Relaxed structures from a DFT study of acetylacetone (enol) adsorbed on β-Si3N4(0001) with 6.0 F and 6.0 NH per nm²

They can include metastable forms and reference structures, such as a clean host or a free molecule. Learned potentials proposed many of the starting structures, and made any amorphous part.

A slab (C5F9H35N60O2Si45), relaxed in r2SCAN+rVV10 with the first 60 atoms held:
156
Lattice="13.1581 0 0 -6.5791 11.3953 0 0 0 29" pbc="T T F"
H 10.907 0.976 5
H 6.859 1.361 5
H 1.971 1.461 5
H 4.328 4.775 5
H 0.28 5.159 5
H 8.55 5.26 5
H -2.251 8.573 5
H 6.859 8.957 5
H 1.971 9.058 5
H 4.546 1.866 5.36
H -0.657 2.727 5.36
H 9.268 3.005 5.359
H -2.033 5.664 5.36
H 5.922 6.525 5.36
H 2.689 6.803 5.359
H 4.546 9.463 5.36
H -0.657 10.323 5.36
H -3.89 10.602 5.359
N 8.772 0 6.197
Si 10.487 0.212 6.197
Si 7.731 1.379 6.197
Si 1.52 2.207 6.197
N -0.203 2.392 6.197
N 4.609 2.426 6.197
N 8.752 2.779 6.197
N 2.193 3.798 6.197
Si 3.908 4.011 6.197
Si 1.152 5.177 6.197
Si 8.099 6.006 6.197
N -1.97 6.225 6.197
N 6.376 6.191 6.197
N 2.173 6.577 6.197
N -4.386 7.597 6.197
Si -2.672 7.809 6.197
Si 7.731 8.975 6.197
Si 1.52 9.804 6.197
N -0.203 9.989 6.197
N 4.609 10.023 6.197
N -4.406 10.375 6.197
N 4.386 0 7.649
N 10.985 1.02 7.649
N 1.97 1.372 7.649
N 6.782 1.406 7.649
Si 5.059 1.591 7.649
Si -1.152 2.42 7.649
Si 9.251 3.586 7.649
N -2.193 3.799 7.649
N 4.406 4.818 7.649
N 0.203 5.205 7.649
N 8.549 5.171 7.649
Si -1.52 5.389 7.649
Si 5.427 6.218 7.649
Si 2.672 7.384 7.649
N 4.386 7.597 7.649
N -2.173 8.617 7.649
N 1.97 8.969 7.649
N 6.782 9.003 7.649
Si 5.059 9.188 7.649
Si -1.152 10.017 7.649
Si -3.908 11.183 7.649
N 8.771 -0.001 9.105
Si 10.487 0.2 9.092
Si 7.738 1.386 9.093
Si 1.51 2.211 9.091
N -0.218 2.387 9.102
N 4.622 2.416 9.103
N 8.755 2.794 9.102
N 2.194 3.799 9.106
Si 3.912 3.999 9.094
Si 1.161 5.185 9.092
Si 8.088 6.012 9.092
N -1.957 6.215 9.102
N 6.359 6.186 9.105
N 2.178 6.593 9.106
N -4.386 7.598 9.105
Si -2.668 7.8 9.093
Si 7.738 8.984 9.095
Si 1.506 9.807 9.094
N -0.22 9.984 9.104
N 4.621 10.011 9.105
N -4.405 10.392 9.103
N 10.95 1.026 10.535
N 1.988 1.398 10.537
N 6.794 1.38 10.538
N 4.378 4.817 10.544
N 0.216 5.17 10.536
N 8.572 5.2 10.536
N -2.202 8.621 10.538
N 1.982 8.995 10.543
N 6.798 8.974 10.543
Si 5.076 1.586 10.569
Si -1.167 2.407 10.563
Si 9.245 3.606 10.565
Si -1.501 5.384 10.565
Si 5.417 6.203 10.573
Si 2.663 7.404 10.573
Si 5.081 9.185 10.572
Si -1.163 10.006 10.574
Si -3.915 11.199 10.569
N 4.383 0 10.659
N -2.194 3.799 10.66
N 4.386 7.597 10.676
N -0.151 2.365 11.939
N 8.699 2.748 11.94
N 6.44 6.154 11.947
N -1.973 6.285 11.939
N 2.11 6.542 11.947
N 4.608 10.096 11.945
N -4.461 10.346 11.949
Si 10.463 0.23 11.98
Si 7.732 1.36 11.981
Si 1.533 2.22 11.976
N 4.598 2.478 11.951
Si 3.888 4.013 11.985
Si 1.149 5.149 11.981
Si 8.128 6.022 11.982
Si -2.686 7.819 11.98
Si 7.735 8.955 11.992
Si 1.532 9.823 11.986
N -0.151 9.981 11.955
N 8.772 0.004 12.136
N 2.193 3.796 12.14
N -4.381 7.6 12.138
H 4.56 1.901 12.786
H -0.618 2.602 12.805
H 9.133 3.039 12.807
H -1.941 5.765 12.807
H 5.977 6.413 12.809
H 2.547 6.83 12.813
H 4.611 9.563 12.805
H -0.614 10.31 12.799
H -3.975 10.614 12.799
F 10.929 1.067 13.257
F 1.995 1.407 13.264
F 6.798 1.365 13.268
F 4.348 4.853 13.263
F 0.193 5.128 13.258
F 8.622 5.198 13.256
F -2.189 8.63 13.254
F 6.757 8.924 13.253
F 2.042 9.001 13.256
O -2.286 11.339 14.445
H -3.151 10.035 14.7
H 5.326 2.182 15.007
H 3.66 2.803 15.041
O -3.964 9.591 15.109
C 3.809 0.703 15.321
C 4.357 2.089 15.492
H 6.705 9.8 15.938
C -4.455 10.468 15.963
C 2.708 0.3 16.136
H 4.436 2.352 16.547
C -5.671 10.005 16.674
H 2.289 0.993 16.852
H 7.693 9.065 17.189
H -6.026 10.746 17.385

A slab (C5F9H35N60O2Si45), relaxed in r2SCAN+rVV10 with the first 60 atoms held:
156
Lattice="13.1581 0 0 -6.5791 11.3953 0 0 0 29" pbc="T T F"
H 10.907 0.976 5
H 6.859 1.361 5
H 1.971 1.461 5
H 4.328 4.775 5
H 0.28 5.159 5
H 8.55 5.26 5
H -2.251 8.573 5
H 6.859 8.957 5
H 1.971 9.058 5
H 4.546 1.866 5.36
H -0.657 2.727 5.36
H 9.268 3.005 5.359
H -2.033 5.664 5.36
H 5.922 6.525 5.36
H 2.689 6.803 5.359
H 4.546 9.463 5.36
H -0.657 10.323 5.36
H -3.89 10.602 5.359
N 8.772 0 6.197
Si 10.487 0.212 6.197
Si 7.731 1.379 6.197
Si 1.52 2.207 6.197
N -0.203 2.392 6.197
N 4.609 2.426 6.197
N 8.752 2.779 6.197
N 2.193 3.798 6.197
Si 3.908 4.011 6.197
Si 1.152 5.177 6.197
Si 8.099 6.006 6.197
N -1.97 6.225 6.197
N 6.376 6.191 6.197
N 2.173 6.577 6.197
N -4.386 7.597 6.197
Si -2.672 7.809 6.197
Si 7.731 8.975 6.197
Si 1.52 9.804 6.197
N -0.203 9.989 6.197
N 4.609 10.023 6.197
N -4.406 10.375 6.197
N 4.386 0 7.649
N 10.985 1.02 7.649
N 1.97 1.372 7.649
N 6.782 1.406 7.649
Si 5.059 1.591 7.649
Si -1.152 2.42 7.649
Si 9.251 3.586 7.649
N -2.193 3.799 7.649
N 4.406 4.818 7.649
N 0.203 5.205 7.649
N 8.549 5.171 7.649
Si -1.52 5.389 7.649
Si 5.427 6.218 7.649
Si 2.672 7.384 7.649
N 4.386 7.597 7.649
N -2.173 8.617 7.649
N 1.97 8.969 7.649
N 6.782 9.003 7.649
Si 5.059 9.188 7.649
Si -1.152 10.017 7.649
Si -3.908 11.183 7.649
N 8.772 0 9.104
Si 10.488 0.201 9.091
Si 7.738 1.385 9.091
Si 1.511 2.21 9.093
N -0.218 2.387 9.102
N 4.622 2.416 9.105
N 8.753 2.794 9.102
N 2.193 3.798 9.104
Si 3.91 4 9.094
Si 1.16 5.184 9.092
Si 8.088 6.011 9.092
N -1.959 6.214 9.102
N 6.36 6.186 9.104
N 2.176 6.593 9.104
N -4.386 7.598 9.105
Si -2.669 7.8 9.092
Si 7.74 8.985 9.095
Si 1.509 9.807 9.093
N -0.219 9.984 9.104
N 4.622 10.012 9.106
N -4.402 10.393 9.108
N 10.949 1.028 10.535
N 1.992 1.398 10.539
N 6.793 1.373 10.535
N 4.368 4.83 10.536
N 0.213 5.172 10.535
N 8.57 5.198 10.537
N -2.204 8.623 10.536
N 1.992 8.995 10.538
N 6.797 8.969 10.54
Si 5.074 1.592 10.576
Si -1.167 2.408 10.564
Si 9.241 3.604 10.566
Si -1.503 5.384 10.564
Si 5.416 6.204 10.57
Si 2.666 7.401 10.571
Si 5.081 9.186 10.572
Si -1.163 10.006 10.571
Si -3.915 11.198 10.582
N 4.386 0.002 10.673
N 10.96 3.798 10.664
N 4.387 7.598 10.675
N -0.15 2.368 11.937
N 4.615 2.504 11.947
N 8.689 2.744 11.943
N 6.439 6.152 11.945
N -1.974 6.287 11.938
N 2.106 6.545 11.945
N -0.141 9.961 11.947
N 4.617 10.098 11.947
Si 10.468 0.229 11.979
Si 7.732 1.348 11.972
Si 1.535 2.224 11.977
Si 3.886 4.028 11.983
Si 1.147 5.15 11.98
Si 8.125 6.019 11.982
Si -2.689 7.82 11.976
Si 7.734 8.954 11.988
Si 1.545 9.816 11.982
N -4.459 10.339 11.958
N 8.777 -0.001 12.134
N 2.192 3.801 12.132
N -4.382 7.597 12.142
H 4.635 2.006 12.833
H -0.616 2.592 12.807
H 9.155 3.01 12.802
H -1.943 5.765 12.804
H 5.974 6.412 12.806
H 2.56 6.817 12.808
H 4.658 9.579 12.815
H -0.605 10.235 12.805
H -4.022 10.595 12.842
F 10.923 1.073 13.255
F 6.779 1.324 13.253
F 1.988 1.402 13.258
F 4.343 4.879 13.253
F 0.189 5.133 13.256
F 8.617 5.197 13.26
F -2.19 8.631 13.252
F 6.764 8.913 13.254
F 2.039 8.999 13.261
H 3.587 0.894 14.699
O -3.362 10.826 14.84
O 4.208 1.695 14.875
H 6.511 2.785 15.269
C -2.479 10.434 15.642
C 5.136 1.235 15.692
H -3.324 8.477 15.687
H -1.567 8.527 15.973
C 6.119 2.252 16.137
C -1.45 11.317 16.093
C -2.517 9.029 16.162
H 6.936 1.802 16.696
H 5.613 2.989 16.766
H -0.689 10.961 16.773
H -2.666 9.044 17.245

A slab (C5F9H35N60O2Si45), relaxed in r2SCAN+rVV10 with the first 60 atoms held:
156
Lattice="13.1581 0 0 -6.5791 11.3953 0 0 0 29" pbc="T T F"
H 10.907 0.976 5
H 6.859 1.361 5
H 1.971 1.461 5
H 4.328 4.775 5
H 0.28 5.159 5
H 8.55 5.26 5
H -2.251 8.573 5
H 6.859 8.957 5
H 1.971 9.058 5
H 4.546 1.866 5.36
H -0.657 2.727 5.36
H 9.268 3.005 5.359
H -2.033 5.664 5.36
H 5.922 6.525 5.36
H 2.689 6.803 5.359
H 4.546 9.463 5.36
H -0.657 10.323 5.36
H -3.89 10.602 5.359
N 8.772 0 6.197
Si 10.487 0.212 6.197
Si 7.731 1.379 6.197
Si 1.52 2.207 6.197
N -0.203 2.392 6.197
N 4.609 2.426 6.197
N 8.752 2.779 6.197
N 2.193 3.798 6.197
Si 3.908 4.011 6.197
Si 1.152 5.177 6.197
Si 8.099 6.006 6.197
N -1.97 6.225 6.197
N 6.376 6.191 6.197
N 2.173 6.577 6.197
N -4.386 7.597 6.197
Si -2.672 7.809 6.197
Si 7.731 8.975 6.197
Si 1.52 9.804 6.197
N -0.203 9.989 6.197
N 4.609 10.023 6.197
N -4.406 10.375 6.197
N 4.386 0 7.649
N 10.985 1.02 7.649
N 1.97 1.372 7.649
N 6.782 1.406 7.649
Si 5.059 1.591 7.649
Si -1.152 2.42 7.649
Si 9.251 3.586 7.649
N -2.193 3.799 7.649
N 4.406 4.818 7.649
N 0.203 5.205 7.649
N 8.549 5.171 7.649
Si -1.52 5.389 7.649
Si 5.427 6.218 7.649
Si 2.672 7.384 7.649
N 4.386 7.597 7.649
N -2.173 8.617 7.649
N 1.97 8.969 7.649
N 6.782 9.003 7.649
Si 5.059 9.188 7.649
Si -1.152 10.017 7.649
Si -3.908 11.183 7.649
N 8.772 -0.001 9.104
Si 10.488 0.201 9.092
Si 7.737 1.385 9.091
Si 1.511 2.21 9.093
N -0.218 2.388 9.102
N 4.622 2.415 9.106
N 8.754 2.794 9.103
N 2.193 3.798 9.104
Si 3.91 3.999 9.094
Si 1.161 5.183 9.092
Si 8.088 6.011 9.092
N -1.958 6.215 9.103
N 6.36 6.186 9.104
N 2.176 6.593 9.104
N -4.386 7.598 9.105
Si -2.669 7.8 9.091
Si 7.74 8.984 9.093
Si 1.509 9.807 9.092
N -0.218 9.984 9.104
N 4.622 10.012 9.105
N -4.402 10.392 9.106
N 10.95 1.028 10.535
N 1.991 1.397 10.538
N 6.793 1.371 10.535
N 4.367 4.829 10.537
N 0.214 5.171 10.536
N 8.572 5.197 10.537
N -2.205 8.624 10.535
N 1.993 8.994 10.537
N 6.795 8.967 10.538
Si 5.075 1.593 10.58
Si -1.166 2.409 10.565
Si 9.242 3.603 10.566
Si -1.502 5.386 10.566
Si 5.415 6.202 10.57
Si 2.665 7.399 10.571
Si 5.079 9.184 10.571
Si -1.162 10.006 10.571
Si -3.914 11.198 10.578
N 4.387 0.001 10.674
N 10.962 3.8 10.665
N 4.386 7.597 10.675
N -0.149 2.368 11.937
N 8.691 2.744 11.942
N 6.438 6.152 11.945
N -1.97 6.293 11.941
N 2.105 6.543 11.946
N -0.14 9.957 11.947
N 4.619 10.097 11.946
Si 10.47 0.229 11.979
Si 7.735 1.347 11.971
Si 1.537 2.221 11.979
N 4.616 2.502 11.951
Si 3.888 4.025 11.986
Si 1.148 5.147 11.981
Si 8.124 6.016 11.981
Si -2.692 7.823 11.975
Si 7.73 8.949 11.984
Si 1.546 9.814 11.981
N -4.461 10.335 11.952
N 2.192 3.797 12.136
N -4.383 7.595 12.14
N 2.2 11.393 12.131
H 4.628 2.014 12.846
H -0.615 2.595 12.806
H 9.15 3.014 12.803
H -1.942 5.768 12.806
H 5.97 6.396 12.809
H 2.566 6.811 12.807
H 4.652 9.576 12.813
H -0.601 10.236 12.805
H -4.019 10.595 12.828
F 4.342 4.887 13.249
F 10.924 1.071 13.256
F 6.788 1.318 13.253
F 1.983 1.388 13.257
F 0.187 5.13 13.255
F 8.618 5.196 13.26
F -2.211 8.649 13.253
F 6.767 8.916 13.256
F 2.044 8.999 13.259
H 3.401 0.511 14.752
O 4.309 1.715 14.809
O -3.417 10.933 14.991
H 6.371 3.062 15.294
C 5.196 1.315 15.605
H -2.696 8.462 15.552
C -2.466 10.548 15.819
C 6.283 2.257 16.02
H 7.236 1.74 16.132
C -1.428 11.391 16.144
C -2.635 9.181 16.369
H -0.663 11.055 16.829
H -3.579 9.129 16.917
H 6.023 2.689 16.991
H -1.814 8.915 17.032

A slab (C5F9H35N60O2Si45), relaxed in r2SCAN+rVV10 with the first 60 atoms held:
156
Lattice="13.1581 0 0 -6.5791 11.3953 0 0 0 29" pbc="T T F"
H 10.907 0.976 5
H 6.859 1.361 5
H 1.971 1.461 5
H 4.328 4.775 5
H 0.28 5.159 5
H 8.55 5.26 5
H -2.251 8.573 5
H 6.859 8.957 5
H 1.971 9.058 5
H 4.546 1.866 5.36
H -0.657 2.727 5.36
H 9.268 3.005 5.359
H -2.033 5.664 5.36
H 5.922 6.525 5.36
H 2.689 6.803 5.359
H 4.546 9.463 5.36
H -0.657 10.323 5.36
H -3.89 10.602 5.359
N 8.772 0 6.197
Si 10.487 0.212 6.197
Si 7.731 1.379 6.197
Si 1.52 2.207 6.197
N -0.203 2.392 6.197
N 4.609 2.426 6.197
N 8.752 2.779 6.197
N 2.193 3.798 6.197
Si 3.908 4.011 6.197
Si 1.152 5.177 6.197
Si 8.099 6.006 6.197
N -1.97 6.225 6.197
N 6.376 6.191 6.197
N 2.173 6.577 6.197
N -4.386 7.597 6.197
Si -2.672 7.809 6.197
Si 7.731 8.975 6.197
Si 1.52 9.804 6.197
N -0.203 9.989 6.197
N 4.609 10.023 6.197
N -4.406 10.375 6.197
N 4.386 0 7.649
N 10.985 1.02 7.649
N 1.97 1.372 7.649
N 6.782 1.406 7.649
Si 5.059 1.591 7.649
Si -1.152 2.42 7.649
Si 9.251 3.586 7.649
N -2.193 3.799 7.649
N 4.406 4.818 7.649
N 0.203 5.205 7.649
N 8.549 5.171 7.649
Si -1.52 5.389 7.649
Si 5.427 6.218 7.649
Si 2.672 7.384 7.649
N 4.386 7.597 7.649
N -2.173 8.617 7.649
N 1.97 8.969 7.649
N 6.782 9.003 7.649
Si 5.059 9.188 7.649
Si -1.152 10.017 7.649
Si -3.908 11.183 7.649
N 8.771 -0.001 9.106
Si 10.487 0.201 9.092
Si 7.738 1.386 9.092
Si 1.51 2.209 9.093
N -0.218 2.387 9.102
N 4.622 2.416 9.102
N 8.756 2.794 9.102
N 2.194 3.797 9.106
Si 3.911 3.998 9.094
Si 1.161 5.184 9.092
Si 8.088 6.012 9.092
N -1.958 6.215 9.103
N 6.359 6.185 9.106
N 2.178 6.592 9.106
N -4.386 7.598 9.104
Si -2.669 7.8 9.092
Si 7.739 8.985 9.094
Si 1.507 9.807 9.094
N -0.219 9.983 9.102
N 4.62 10.011 9.105
N -4.403 10.393 9.105
N 10.948 1.028 10.536
N 1.985 1.395 10.54
N 6.794 1.384 10.538
N 4.378 4.814 10.544
N 0.216 5.17 10.537
N 8.571 5.199 10.535
N -2.203 8.622 10.536
N 1.984 8.994 10.543
N 6.798 8.979 10.543
Si 5.075 1.586 10.568
Si -1.167 2.408 10.564
Si 9.246 3.607 10.564
Si -1.501 5.387 10.567
Si 5.415 6.201 10.573
Si 2.663 7.403 10.574
Si 5.08 9.186 10.572
Si -1.163 10.005 10.569
Si -3.913 11.198 10.574
N 4.386 0 10.659
N -2.193 3.801 10.661
N 4.386 7.596 10.675
N -0.153 2.363 11.941
N 8.703 2.749 11.939
N 6.437 6.151 11.948
N -1.97 6.292 11.941
N 2.11 6.54 11.947
N -0.149 9.977 11.948
N 4.611 10.097 11.945
Si 10.463 0.23 11.981
Si 7.735 1.363 11.978
Si 1.531 2.216 11.981
N 4.59 2.473 11.95
Si 3.884 4.011 11.985
Si 1.148 5.148 11.982
Si 8.124 6.019 11.98
Si -2.692 7.821 11.978
Si 7.738 8.957 11.987
Si 1.535 9.821 11.987
N -4.447 10.341 11.958
N 8.771 0.004 12.138
N 2.189 3.794 12.14
N -4.386 7.597 12.132
H 4.486 1.879 12.768
H -0.621 2.599 12.806
H 9.143 3.034 12.804
H -1.928 5.776 12.811
H 5.974 6.413 12.809
H 2.543 6.83 12.815
H 4.635 9.573 12.811
H -0.609 10.332 12.781
H -3.948 10.596 12.806
F 10.925 1.068 13.259
F 1.996 1.402 13.266
F 6.799 1.373 13.264
F 4.347 4.852 13.262
F 0.189 5.128 13.257
F 8.619 5.198 13.257
F -2.234 8.643 13.259
F 6.771 8.926 13.257
F 2.052 9.003 13.258
O -2.067 11.312 14.448
H -1.265 9.963 14.774
H 5.17 2.746 14.916
H 3.494 2.166 15.019
O -0.5 9.498 15.24
C 4.993 0.673 15.328
C 4.488 2.08 15.454
C -0.006 10.381 16.084
C 6.047 0.247 16.191
H 1.948 9.592 16.181
H 4.474 2.407 16.494
H 6.468 0.939 16.906
C 1.15 9.882 16.87
H 0.863 8.984 17.421
H 1.521 10.634 17.561
